Relaxed structures: P4/mmm TaRu(101) on P63/mmc Ti(10-10)

1 cell of TaRu(101) on 1 of Ti(10-10), with [010] along [1-210]; the film is strained by +2.0% and −3.7% in the plane and +1.0% along its normal. The learned potential PET-MAD placed the film on the substrate, for up to three pairs of terminations. DFT then relaxed up to 6 Å on each side of the interface, with the rest of the substrate held and the rest of the film rigid, and the same atoms of each slab alone.

The interface (6 Ru, 6 Ta and 10 Ti atoms), relaxed in r2SCAN+rVV10:
22
Lattice="2.93 0 0 0 4.6375 0 0 0 38.4" pbc="T T F"
Ti 2.918 3.482 7.209
Ti 1.455 1.16 8.01
Ti 1.459 3.482 9.597
Ti 2.926 1.164 10.414
Ti 0 3.478 12.103
Ti 1.465 1.159 12.949
Ti 1.465 3.475 14.705
Ti 0.004 1.156 15.408
Ti 2.914 3.454 17.292
Ti 1.46 1.133 17.764
Ta 1.452 3.443 19.772
Ru 2.918 1.125 19.871
Ta 1.453 1.093 22.07
Ru 2.918 3.415 22.086
Ru 2.918 1.103 24.242
Ta 1.453 3.38 24.398
Ta 1.455 0.659 26.606
Ru 2.92 2.978 26.606
Ta 1.458 2.528 28.896
Ru 2.92 0.161 28.974
Ru 2.925 2.483 30.977
Ta 1.457 0.187 31.188

The slab of P63/mmc Ti(10-10) alone (10 Ti atoms), relaxed in r2SCAN+rVV10:
10
Lattice="2.93 0 0 0 4.6375 0 0 0 24" pbc="T T F"
Ti 2.918 3.482 6.679
Ti 1.455 1.16 7.48
Ti 1.459 3.482 9.067
Ti 2.926 1.164 9.884
Ti 0 3.478 11.573
Ti 1.465 1.159 12.419
Ti 1.463 3.48 14.107
Ti 2.929 1.16 14.953
Ti 2.927 3.477 16.566
Ti 1.464 1.155 17.398

The strained slab of P4/mmm TaRu(101) alone (6 Ru and 6 Ta atoms), relaxed in r2SCAN+rVV10:
12
Lattice="2.93 0 0 0 4.6375 0 0 0 25.6" pbc="T T F"
Ta 1.456 3.193 7.109
Ru 2.921 0.865 7.281
Ta 1.456 0.877 9.361
Ru 2.921 3.202 9.392
Ru 2.921 0.88 11.573
Ta 1.456 3.169 11.698
Ta 1.456 0.501 13.916
Ru 2.921 2.82 13.916
Ta 1.46 2.369 16.206
Ru 2.921 0.003 16.284
Ru 2.926 2.324 18.287
Ta 1.459 0.029 18.499
